Relaxed structures from a DFT study of CH3CH2CH2CH2 adsorbed on Si-terminated tetragonal WSi2(112)

They can include metastable forms and reference structures, such as a clean host or a free molecule. Learned potentials proposed many of the starting structures, and made any amorphous part.

A slab (C4H9Si60W24), relaxed in rev-vdW-DF2 with the first 48 atoms held:
97
Lattice="12.8777 0 0 -3.2607 9.6582 0 0 0 25" pbc="T T F"
Si 3.079 3.092 6
Si 9.518 3.092 6
Si -0.154 6.311 6
Si 6.285 6.311 6
Si 3.051 9.531 6
Si 9.49 9.531 6
Si 5.51 2.3 6.67
Si 11.949 2.3 6.67
Si 2.276 5.519 6.67
Si 8.715 5.519 6.67
Si -0.957 8.739 6.67
Si 5.482 8.739 6.67
W 1.479 1.485 7.322
W 7.918 1.485 7.322
W 4.685 4.705 7.322
W 11.124 4.705 7.322
W 1.451 7.924 7.322
W 7.89 7.924 7.322
Si 3.887 0.671 7.973
Si 10.326 0.671 7.973
Si 0.654 3.89 7.973
Si 7.093 3.89 7.973
Si 3.86 7.109 7.973
Si 10.299 7.109 7.973
Si 3.085 3.098 8.643
Si 9.524 3.098 8.643
Si -0.148 6.317 8.643
Si 6.29 6.317 8.643
Si 3.057 9.537 8.643
Si 9.496 9.537 8.643
W 5.493 2.283 9.294
W 11.932 2.283 9.294
W 2.26 5.503 9.294
W 8.699 5.503 9.294
W -0.973 8.722 9.294
W 5.465 8.722 9.294
Si 1.462 1.468 9.946
Si 7.901 1.468 9.946
Si 4.668 4.688 9.946
Si 11.107 4.688 9.946
Si 1.435 7.907 9.946
Si 7.874 7.907 9.946
Si 3.893 0.676 10.616
Si 10.332 0.676 10.616
Si 0.66 3.896 10.616
Si 7.099 3.896 10.616
Si 3.866 7.115 10.616
Si 10.304 7.115 10.616
W 3.078 3.091 11.273
W 9.515 3.09 11.27
W -0.156 6.309 11.27
W 6.291 6.306 11.26
W 3.046 9.534 11.267
W 9.491 9.529 11.27
Si 5.501 2.3 11.876
Si 11.94 2.299 11.877
Si 2.275 5.519 11.883
Si 8.708 5.519 11.879
Si -0.961 8.738 11.878
Si 5.483 8.737 11.876
Si 1.468 1.455 12.762
Si 7.901 1.454 12.754
Si 4.663 4.687 12.784
Si 11.105 4.671 12.763
Si 1.443 7.885 12.775
Si 7.875 7.895 12.766
W 3.917 0.704 13.185
W 10.355 0.702 13.184
W 0.679 3.921 13.175
W 7.118 3.92 13.176
W 3.888 7.134 13.16
W 10.33 7.14 13.177
Si 9.521 3.049 13.887
Si 3.071 3.074 13.879
Si -0.142 6.253 13.879
Si 6.288 6.276 13.872
Si 3.055 9.477 13.883
Si 9.498 9.486 13.884
Si -0.714 2.216 14.371
Si 5.692 2.221 14.372
Si 8.905 5.435 14.383
Si -0.741 8.635 14.377
Si 5.609 8.681 14.368
Si 2.469 5.441 14.524
H 4.958 4.812 15.982
C 2.335 5.554 16.433
H 1.501 6.253 16.621
H 3.922 7 16.708
H 2.012 4.566 16.807
C 4.764 5.041 17.047
C 3.606 6.032 17.141
H 6.38 6.491 17.212
H 4.464 4.082 17.507
H 6.867 4.824 17.593
C 6.049 5.554 17.69
H 3.38 6.232 18.205
H 5.907 5.761 18.762

A slab (C4H9Si60W24), relaxed in rev-vdW-DF2 with the first 48 atoms held:
97
Lattice="12.8777 0 0 -3.2607 9.6582 0 0 0 25" pbc="T T F"
Si 3.079 3.092 6
Si 9.518 3.092 6
Si -0.154 6.311 6
Si 6.285 6.311 6
Si 3.051 9.531 6
Si 9.49 9.531 6
Si 5.51 2.3 6.67
Si 11.949 2.3 6.67
Si 2.276 5.519 6.67
Si 8.715 5.519 6.67
Si -0.957 8.739 6.67
Si 5.482 8.739 6.67
W 1.479 1.485 7.322
W 7.918 1.485 7.322
W 4.685 4.705 7.322
W 11.124 4.705 7.322
W 1.451 7.924 7.322
W 7.89 7.924 7.322
Si 3.887 0.671 7.973
Si 10.326 0.671 7.973
Si 0.654 3.89 7.973
Si 7.093 3.89 7.973
Si 3.86 7.109 7.973
Si 10.299 7.109 7.973
Si 3.085 3.098 8.643
Si 9.524 3.098 8.643
Si -0.148 6.317 8.643
Si 6.29 6.317 8.643
Si 3.057 9.537 8.643
Si 9.496 9.537 8.643
W 5.493 2.283 9.294
W 11.932 2.283 9.294
W 2.26 5.503 9.294
W 8.699 5.503 9.294
W -0.973 8.722 9.294
W 5.465 8.722 9.294
Si 1.462 1.468 9.946
Si 7.901 1.468 9.946
Si 4.668 4.688 9.946
Si 11.107 4.688 9.946
Si 1.435 7.907 9.946
Si 7.874 7.907 9.946
Si 3.893 0.676 10.616
Si 10.332 0.676 10.616
Si 0.66 3.896 10.616
Si 7.099 3.896 10.616
Si 3.866 7.115 10.616
Si 10.304 7.115 10.616
W 3.078 3.091 11.268
W 9.524 3.087 11.262
W -0.154 6.309 11.271
W 6.279 6.316 11.265
W 3.05 9.53 11.271
W 9.488 9.529 11.271
Si 5.512 2.297 11.878
Si 11.94 2.3 11.881
Si 2.273 5.517 11.88
Si 8.716 5.518 11.876
Si -0.966 8.737 11.875
Si 5.474 8.741 11.878
Si 1.463 1.454 12.764
Si 7.89 1.467 12.803
Si 4.678 4.675 12.768
Si 11.106 4.674 12.769
Si 1.44 7.894 12.761
Si 7.87 7.895 12.759
W 3.911 0.7 13.166
W 10.352 0.7 13.178
W 0.689 3.92 13.18
W 7.117 3.916 13.161
W 3.888 7.141 13.184
W 10.327 7.14 13.184
Si 3.102 3.048 13.87
Si 9.517 3.058 13.879
Si -0.149 6.269 13.884
Si 6.287 6.269 13.881
Si 3.038 9.52 13.879
Si 9.493 9.488 13.888
Si -0.737 2.216 14.387
Si 2.46 5.442 14.385
Si 8.83 5.469 14.368
Si -0.751 8.661 14.364
Si 5.632 8.685 14.379
Si 5.631 2.276 14.517
H 2.922 1.932 16.313
C 5.685 2.275 16.427
H 4.826 0.288 16.651
H 6.754 2.106 16.654
H 5.467 3.31 16.749
C 4.797 1.267 17.168
C 3.342 1.713 17.312
H -0.807 9.388 17.42
H 3.308 2.665 17.872
C 2.467 0.669 17.998
H 1.427 1.014 18.098
H 5.214 1.088 18.175
H 2.843 0.431 19.006

A slab (C4H9Si60W24), relaxed in rev-vdW-DF2 with the first 48 atoms held:
97
Lattice="12.8777 0 0 -3.2607 9.6582 0 0 0 25" pbc="T T F"
Si 3.079 3.092 6
Si 9.518 3.092 6
Si -0.154 6.311 6
Si 6.285 6.311 6
Si 3.051 9.531 6
Si 9.49 9.531 6
Si 5.51 2.3 6.67
Si 11.949 2.3 6.67
Si 2.276 5.519 6.67
Si 8.715 5.519 6.67
Si -0.957 8.739 6.67
Si 5.482 8.739 6.67
W 1.479 1.485 7.322
W 7.918 1.485 7.322
W 4.685 4.705 7.322
W 11.124 4.705 7.322
W 1.451 7.924 7.322
W 7.89 7.924 7.322
Si 3.887 0.671 7.973
Si 10.326 0.671 7.973
Si 0.654 3.89 7.973
Si 7.093 3.89 7.973
Si 3.86 7.109 7.973
Si 10.299 7.109 7.973
Si 3.085 3.098 8.643
Si 9.524 3.098 8.643
Si -0.148 6.317 8.643
Si 6.29 6.317 8.643
Si 3.057 9.537 8.643
Si 9.496 9.537 8.643
W 5.493 2.283 9.294
W 11.932 2.283 9.294
W 2.26 5.503 9.294
W 8.699 5.503 9.294
W -0.973 8.722 9.294
W 5.465 8.722 9.294
Si 1.462 1.468 9.946
Si 7.901 1.468 9.946
Si 4.668 4.688 9.946
Si 11.107 4.688 9.946
Si 1.435 7.907 9.946
Si 7.874 7.907 9.946
Si 3.893 0.676 10.616
Si 10.332 0.676 10.616
Si 0.66 3.896 10.616
Si 7.099 3.896 10.616
Si 3.866 7.115 10.616
Si 10.304 7.115 10.616
W 3.085 3.087 11.261
W 9.516 3.09 11.269
W -0.16 6.314 11.267
W 6.285 6.31 11.27
W 3.048 9.528 11.27
W 9.489 9.531 11.274
Si 5.502 2.3 11.879
Si 11.947 2.299 11.884
Si 2.278 5.517 11.876
Si 8.711 5.518 11.878
Si -0.966 8.74 11.873
Si 5.474 8.737 11.878
Si 1.458 1.467 12.786
Si 7.899 1.452 12.762
Si 4.669 4.675 12.765
Si 11.114 4.665 12.775
Si 1.436 7.892 12.752
Si 7.879 7.894 12.763
W 3.913 0.701 13.176
W 10.35 0.702 13.174
W 0.683 3.914 13.161
W 7.124 3.921 13.177
W 3.888 7.141 13.184
W 10.328 7.143 13.184
Si 9.529 3.034 13.878
Si 3.082 3.054 13.876
Si -0.151 6.254 13.884
Si 6.293 6.267 13.884
Si 3.054 9.488 13.887
Si 9.482 9.513 13.881
Si 5.701 2.215 14.382
Si 8.932 5.415 14.376
Si 2.409 5.456 14.368
Si -0.762 8.649 14.363
Si 5.696 8.655 14.371
Si -0.738 2.224 14.524
H 1.769 1.516 16.052
C 11.959 2.353 16.426
H 11.207 3.149 16.578
H 11.498 1.417 16.784
H 0.758 3.657 16.821
C 1.462 1.635 17.108
H -3.025 9.476 17.108
C 0.362 2.696 17.196
H 2.355 2.006 17.64
H -1.353 9.224 17.635
C 1.065 0.272 17.674
H 0.102 2.861 18.258
H 0.745 0.356 18.725

A slab (C4H9Si60W24), relaxed in rev-vdW-DF2 with the first 48 atoms held:
97
Lattice="12.8777 0 0 -3.2607 9.6582 0 0 0 25" pbc="T T F"
Si 3.079 3.092 6
Si 9.518 3.092 6
Si -0.154 6.311 6
Si 6.285 6.311 6
Si 3.051 9.531 6
Si 9.49 9.531 6
Si 5.51 2.3 6.67
Si 11.949 2.3 6.67
Si 2.276 5.519 6.67
Si 8.715 5.519 6.67
Si -0.957 8.739 6.67
Si 5.482 8.739 6.67
W 1.479 1.485 7.322
W 7.918 1.485 7.322
W 4.685 4.705 7.322
W 11.124 4.705 7.322
W 1.451 7.924 7.322
W 7.89 7.924 7.322
Si 3.887 0.671 7.973
Si 10.326 0.671 7.973
Si 0.654 3.89 7.973
Si 7.093 3.89 7.973
Si 3.86 7.109 7.973
Si 10.299 7.109 7.973
Si 3.085 3.098 8.643
Si 9.524 3.098 8.643
Si -0.148 6.317 8.643
Si 6.29 6.317 8.643
Si 3.057 9.537 8.643
Si 9.496 9.537 8.643
W 5.493 2.283 9.294
W 11.932 2.283 9.294
W 2.26 5.503 9.294
W 8.699 5.503 9.294
W -0.973 8.722 9.294
W 5.465 8.722 9.294
Si 1.462 1.468 9.946
Si 7.901 1.468 9.946
Si 4.668 4.688 9.946
Si 11.107 4.688 9.946
Si 1.435 7.907 9.946
Si 7.874 7.907 9.946
Si 3.893 0.676 10.616
Si 10.332 0.676 10.616
Si 0.66 3.896 10.616
Si 7.099 3.896 10.616
Si 3.866 7.115 10.616
Si 10.304 7.115 10.616
W 3.085 3.087 11.261
W 9.517 3.091 11.271
W -0.16 6.315 11.266
W 6.285 6.309 11.27
W 3.049 9.528 11.269
W 9.49 9.53 11.274
Si 5.503 2.299 11.88
Si 11.948 2.298 11.884
Si 2.277 5.518 11.875
Si 8.711 5.518 11.878
Si -0.965 8.74 11.876
Si 5.473 8.737 11.877
Si 1.457 1.468 12.79
Si 7.9 1.453 12.762
Si 4.67 4.676 12.764
Si 11.116 4.67 12.77
Si 1.434 7.893 12.755
Si 7.877 7.893 12.764
W 3.914 0.7 13.175
W 10.348 0.699 13.17
W 0.681 3.914 13.162
W 7.125 3.92 13.179
W 3.888 7.14 13.184
W 10.327 7.142 13.185
Si 9.537 3.038 13.879
Si 3.084 3.057 13.872
Si -0.151 6.26 13.884
Si 6.291 6.269 13.884
Si 3.055 9.489 13.885
Si 9.479 9.516 13.881
Si 5.699 2.216 14.385
Si 8.915 5.428 14.378
Si 2.403 5.461 14.364
Si -0.782 8.665 14.371
Si 5.69 8.659 14.373
Si 12.111 2.242 14.528
H 1.784 1.646 16.012
C 11.924 2.263 16.438
H 10.884 1.958 16.641
H -0.861 3.317 16.753
H 12.743 0.316 16.902
H 1.33 3.911 17.038
C 1.493 1.728 17.076
C 0.013 1.364 17.221
H 2.931 3.309 17.504
H 2.097 0.971 17.605
C 1.851 3.118 17.598
H -0.265 1.398 18.291
H 1.582 3.226 18.661
